Relaxed structures from a DFT study of Ir(EtCp) adsorbed on Al/Ir-terminated IrAl(110)

They can include metastable forms and reference structures, such as a clean host or a free molecule. Learned potentials proposed many of the starting structures, and made any amorphous part.

A slab (Al32C7H9Ir33), relaxed in rev-vdW-DF2 with the first 32 atoms held:
81
Lattice="10.4141 0 0 -3.4714 9.8185 0 0 0 25" pbc="T T F"
Ir 0.868 1.227 6
Al 3.471 1.227 6
Ir 6.075 1.227 6
Al 8.678 1.227 6
Al 0 3.682 6
Ir 2.603 3.682 6
Al 5.207 3.682 6
Ir 7.81 3.682 6
Ir -0.868 6.136 6
Al 1.736 6.136 6
Ir 4.339 6.136 6
Al 6.943 6.136 6
Al -1.736 8.591 6
Ir 0.868 8.591 6
Al 3.471 8.591 6
Ir 6.075 8.591 6
Al 0 0 8.126
Ir 2.603 0 8.126
Al 5.207 0 8.126
Ir 7.81 0 8.126
Ir -0.868 2.455 8.126
Al 1.736 2.455 8.126
Ir 4.339 2.455 8.126
Al 6.943 2.455 8.126
Al -1.736 4.909 8.126
Ir 0.868 4.909 8.126
Al 3.471 4.909 8.126
Ir 6.075 4.909 8.126
Ir -2.603 7.364 8.126
Al 0 7.364 8.126
Ir 2.603 7.364 8.126
Al 5.207 7.364 8.126
Ir 0.873 1.234 10.195
Ir 6.102 1.208 10.208
Ir 2.603 3.681 10.199
Ir 7.81 3.681 10.198
Ir 4.336 6.13 10.198
Ir -0.893 6.155 10.209
Ir 0.869 8.59 10.197
Ir 6.074 8.591 10.204
Al 3.488 1.234 10.252
Al 8.68 1.221 10.311
Al 0.002 3.7 10.256
Al 5.205 3.663 10.255
Al 1.719 6.129 10.255
Al 6.943 6.143 10.307
Al -1.74 8.59 10.312
Al 3.477 8.591 10.31
Ir 2.687 0.049 12.271
Ir 4.357 2.437 12.277
Ir -0.848 2.542 12.271
Ir 6.061 4.822 12.27
Ir 0.85 4.923 12.28
Ir 2.529 7.314 12.272
Ir 7.762 7.395 12.348
Ir 4.385 9.781 12.352
Al 0.157 0.206 12.469
Al 6.964 2.398 12.491
Al 1.775 2.51 12.54
Al 3.433 4.852 12.521
Al -1.752 4.961 12.493
Al 5.069 7.162 12.477
Al -0.056 7.37 12.5
Al 1.795 9.813 12.499
Ir 6.07 8.621 14.148
H 6.059 5.048 15.028
H 3.944 6.292 15.731
C 9.419 0.089 15.944
H 9.26 1.162 15.876
C -3.187 9.237 15.946
H -2.213 9.715 15.873
C 4.931 8.901 16.041
C 5.702 5.062 16.074
H 7.75 7.056 16.069
C 5.568 7.607 16.13
C 6.986 7.829 16.055
H 3.858 9.075 16.067
H 5.109 4.149 16.228
C 4.86 6.305 16.346
H 6.58 5.012 16.736
H 4.514 6.291 17.397

A slab (Al32C7H9Ir33), relaxed in rev-vdW-DF2 with the first 32 atoms held:
81
Lattice="10.4141 0 0 -3.4714 9.8185 0 0 0 25" pbc="T T F"
Ir 0.868 1.227 6
Al 3.471 1.227 6
Ir 6.075 1.227 6
Al 8.678 1.227 6
Al 0 3.682 6
Ir 2.603 3.682 6
Al 5.207 3.682 6
Ir 7.81 3.682 6
Ir -0.868 6.136 6
Al 1.736 6.136 6
Ir 4.339 6.136 6
Al 6.943 6.136 6
Al -1.736 8.591 6
Ir 0.868 8.591 6
Al 3.471 8.591 6
Ir 6.075 8.591 6
Al 0 0 8.126
Ir 2.603 0 8.126
Al 5.207 0 8.126
Ir 7.81 0 8.126
Ir -0.868 2.455 8.126
Al 1.736 2.455 8.126
Ir 4.339 2.455 8.126
Al 6.943 2.455 8.126
Al -1.736 4.909 8.126
Ir 0.868 4.909 8.126
Al 3.471 4.909 8.126
Ir 6.075 4.909 8.126
Ir -2.603 7.364 8.126
Al 0 7.364 8.126
Ir 2.603 7.364 8.126
Al 5.207 7.364 8.126
Ir 0.889 1.207 10.215
Ir 6.061 1.245 10.214
Ir 2.624 3.672 10.217
Al 5.219 3.7 10.24
Ir 7.816 3.686 10.199
Ir -0.87 6.13 10.2
Ir 4.34 6.143 10.199
Al -1.75 8.568 10.238
Ir 0.842 8.602 10.214
Ir 6.069 8.588 10.2
Al 3.475 1.228 10.284
Al 8.679 1.228 10.273
Al 0.008 3.675 10.285
Al 1.735 6.139 10.273
Al 6.941 6.134 10.273
Al 3.46 8.598 10.283
Ir 2.612 0.003 12.336
Ir 7.81 0.009 12.286
Ir 4.342 2.449 12.332
Ir 9.544 2.444 12.286
Ir 0.877 4.919 12.286
Ir 6.058 4.884 12.268
Ir -2.591 7.381 12.266
Ir 2.594 7.364 12.284
Al 10.402 0.007 12.491
Al 6.957 2.449 12.522
Al -1.735 4.906 12.496
Al 3.464 4.924 12.516
Al 0.01 7.359 12.518
Al 5.203 7.362 12.495
Al 1.68 2.5 12.589
Al 1.783 9.787 12.599
Ir 3.368 1.238 14.394
H -2.887 8.883 15.309
H 0.171 1.598 15.488
H 2.29 3.448 15.959
C 2.798 2.494 16.094
H 4.974 3.07 16.078
C 2.129 1.208 16.229
C 4.212 2.3 16.169
H 6.043 9.306 16.191
C -3.274 9.371 16.218
C 3.159 0.217 16.345
H 5.409 0.4 16.295
C 4.437 0.888 16.275
C 0.645 1.01 16.295
H -0.461 8.963 16.443
H -2.922 8.794 17.087
H 0.289 1.462 17.24

A slab (Al32C7H9Ir33), relaxed in rev-vdW-DF2 with the first 32 atoms held:
81
Lattice="10.4141 0 0 -3.4714 9.8185 0 0 0 25" pbc="T T F"
Ir 0.868 1.227 6
Al 3.471 1.227 6
Ir 6.075 1.227 6
Al 8.678 1.227 6
Al 0 3.682 6
Ir 2.603 3.682 6
Al 5.207 3.682 6
Ir 7.81 3.682 6
Ir -0.868 6.136 6
Al 1.736 6.136 6
Ir 4.339 6.136 6
Al 6.943 6.136 6
Al -1.736 8.591 6
Ir 0.868 8.591 6
Al 3.471 8.591 6
Ir 6.075 8.591 6
Al 0 0 8.126
Ir 2.603 0 8.126
Al 5.207 0 8.126
Ir 7.81 0 8.126
Ir -0.868 2.455 8.126
Al 1.736 2.455 8.126
Ir 4.339 2.455 8.126
Al 6.943 2.455 8.126
Al -1.736 4.909 8.126
Ir 0.868 4.909 8.126
Al 3.471 4.909 8.126
Ir 6.075 4.909 8.126
Ir -2.603 7.364 8.126
Al 0 7.364 8.126
Ir 2.603 7.364 8.126
Al 5.207 7.364 8.126
Ir 0.865 1.221 10.198
Ir 6.049 1.246 10.21
Ir 2.603 3.682 10.204
Ir 7.811 3.681 10.198
Ir -0.841 6.117 10.208
Ir 4.344 6.143 10.195
Ir 0.867 8.591 10.198
Ir 6.074 8.591 10.199
Al 3.471 1.234 10.308
Al 8.662 1.22 10.255
Al 0.005 3.682 10.31
Al 5.202 3.681 10.312
Al 1.737 6.13 10.311
Al 6.959 6.143 10.253
Al -1.737 8.572 10.255
Al 3.473 8.609 10.256
Ir 7.792 0.015 12.279
Ir 9.47 2.405 12.272
Ir 4.29 2.486 12.35
Ir 6.157 4.958 12.271
Ir -2.586 7.347 12.277
Ir 2.623 7.452 12.271
Ir -0.883 9.732 12.271
Ir 0.914 4.872 12.352
Al 5.189 0.052 12.495
Al 1.596 2.254 12.476
Al 6.886 2.461 12.5
Al -1.677 4.904 12.499
Al 3.627 5.116 12.47
Al 0.021 7.308 12.491
Al 5.246 7.42 12.54
Al 6.904 9.762 12.52
Ir 2.601 3.71 14.148
H 2.49 0.129 15.055
H 0.39 1.44 15.691
H 4.748 4.725 15.893
C 2.502 4.992 15.947
H 2.378 6.07 15.882
C 1.452 4.021 16.035
C 3.758 4.28 15.956
C 2.1 0.158 16.087
H 4.206 2.082 16.078
C 2.044 2.707 16.125
C 3.469 2.88 16.06
H 0.385 4.23 16.052
H -1.997 9.084 16.223
C 1.29 1.428 16.33
H 2.953 0.082 16.779
H 0.914 1.432 17.371

A slab (Al32C7H9Ir33), relaxed in rev-vdW-DF2 with the first 32 atoms held:
81
Lattice="10.4141 0 0 -3.4714 9.8185 0 0 0 25" pbc="T T F"
Ir 0.868 1.227 6
Al 3.471 1.227 6
Ir 6.075 1.227 6
Al 8.678 1.227 6
Al 0 3.682 6
Ir 2.603 3.682 6
Al 5.207 3.682 6
Ir 7.81 3.682 6
Ir -0.868 6.136 6
Al 1.736 6.136 6
Ir 4.339 6.136 6
Al 6.943 6.136 6
Al -1.736 8.591 6
Ir 0.868 8.591 6
Al 3.471 8.591 6
Ir 6.075 8.591 6
Al 0 0 8.126
Ir 2.603 0 8.126
Al 5.207 0 8.126
Ir 7.81 0 8.126
Ir -0.868 2.455 8.126
Al 1.736 2.455 8.126
Ir 4.339 2.455 8.126
Al 6.943 2.455 8.126
Al -1.736 4.909 8.126
Ir 0.868 4.909 8.126
Al 3.471 4.909 8.126
Ir 6.075 4.909 8.126
Ir -2.603 7.364 8.126
Al 0 7.364 8.126
Ir 2.603 7.364 8.126
Al 5.207 7.364 8.126
Ir 0.851 1.244 10.217
Ir 6.093 1.207 10.213
Al 0.014 3.7 10.238
Ir 2.609 3.685 10.199
Ir 7.832 3.675 10.213
Ir -0.866 6.142 10.199
Ir 4.338 6.13 10.2
Ir 0.863 8.586 10.199
Al 3.456 8.57 10.239
Ir 6.049 8.604 10.218
Al 3.472 1.227 10.272
Al 8.678 1.229 10.283
Al 5.217 3.676 10.282
Al 1.736 6.135 10.274
Al 6.942 6.138 10.274
Al -1.746 8.597 10.284
Ir 2.61 0.01 12.285
Ir 7.809 0.01 12.339
Ir 4.342 2.444 12.282
Ir 9.54 2.455 12.33
Ir 0.851 4.884 12.268
Ir 6.085 4.914 12.287
Ir 2.619 7.383 12.268
Ir 7.802 7.359 12.285
Al 5.197 0.004 12.511
Al 1.751 2.449 12.515
Al 3.473 4.907 12.494
Al 8.669 4.919 12.52
Al -0.002 7.363 12.495
Al 5.217 7.355 12.517
Al 6.901 2.492 12.57
Al -3.41 9.781 12.597
Ir 8.728 1.16 14.394
H 5.247 1.95 15.315
H 6.966 3.799 15.61
H 0.724 1.002 16.023
C -0.354 1.104 16.128
H -0.663 3.331 16.133
C 9.111 0.01 16.209
C 9.33 2.33 16.194
H 5.886 8.77 16.183
C 7.801 0.572 16.317
C 7.925 2.015 16.279
C 5.411 2.446 16.284
H 6.87 0.015 16.379
C 6.82 3.023 16.384
H 4.665 3.249 16.362
H 5.213 1.72 17.087
H 6.944 3.544 17.352

A slab (Al32C7H9Ir33), relaxed in rev-vdW-DF2 with the first 32 atoms held:
81
Lattice="10.4141 0 0 -3.4714 9.8185 0 0 0 25" pbc="T T F"
Ir 0.868 1.227 6
Al 3.471 1.227 6
Ir 6.075 1.227 6
Al 8.678 1.227 6
Al 0 3.682 6
Ir 2.603 3.682 6
Al 5.207 3.682 6
Ir 7.81 3.682 6
Ir -0.868 6.136 6
Al 1.736 6.136 6
Ir 4.339 6.136 6
Al 6.943 6.136 6
Al -1.736 8.591 6
Ir 0.868 8.591 6
Al 3.471 8.591 6
Ir 6.075 8.591 6
Al 0 0 8.126
Ir 2.603 0 8.126
Al 5.207 0 8.126
Ir 7.81 0 8.126
Ir -0.868 2.455 8.126
Al 1.736 2.455 8.126
Ir 4.339 2.455 8.126
Al 6.943 2.455 8.126
Al -1.736 4.909 8.126
Ir 0.868 4.909 8.126
Al 3.471 4.909 8.126
Ir 6.075 4.909 8.126
Ir -2.603 7.364 8.126
Al 0 7.364 8.126
Ir 2.603 7.364 8.126
Al 5.207 7.364 8.126
Ir 0.872 1.233 10.196
Ir 6.101 1.208 10.207
Ir 2.603 3.682 10.199
Ir 7.81 3.681 10.198
Ir 4.336 6.13 10.198
Ir -0.894 6.155 10.21
Ir 0.869 8.59 10.197
Ir 6.073 8.592 10.204
Al 3.487 1.234 10.252
Al 8.679 1.221 10.311
Al 0.001 3.7 10.256
Al 5.205 3.662 10.254
Al 1.719 6.129 10.255
Al 6.943 6.144 10.307
Al -1.741 8.591 10.312
Al 3.476 8.591 10.309
Ir 2.686 0.049 12.271
Ir 4.356 2.437 12.277
Ir -0.848 2.541 12.271
Ir 6.061 4.821 12.269
Ir 0.849 4.923 12.28
Ir 2.529 7.314 12.272
Ir 7.76 7.397 12.35
Ir 4.382 9.782 12.351
Al 0.158 0.203 12.474
Al 6.963 2.397 12.489
Al 1.774 2.51 12.54
Al 3.433 4.851 12.522
Al -1.752 4.962 12.492
Al 5.071 7.159 12.475
Al -0.056 7.37 12.501
Al 1.793 9.813 12.498
Ir 6.049 8.626 14.149
H 6.187 5.05 14.987
H 4.032 6.188 15.734
H 1.161 0.015 15.898
C 9.314 0.079 15.947
H 9.095 1.142 15.882
C 5.849 5.039 16.039
C 4.885 8.834 16.03
H 3.803 8.944 16.047
C -3.256 9.301 15.962
H 7.806 7.155 16.08
C 5.595 7.577 16.121
C 6.998 7.881 16.064
H 5.298 4.1 16.194
C 4.956 6.239 16.334
H 6.74 5.023 16.686
H 4.626 6.2 17.391
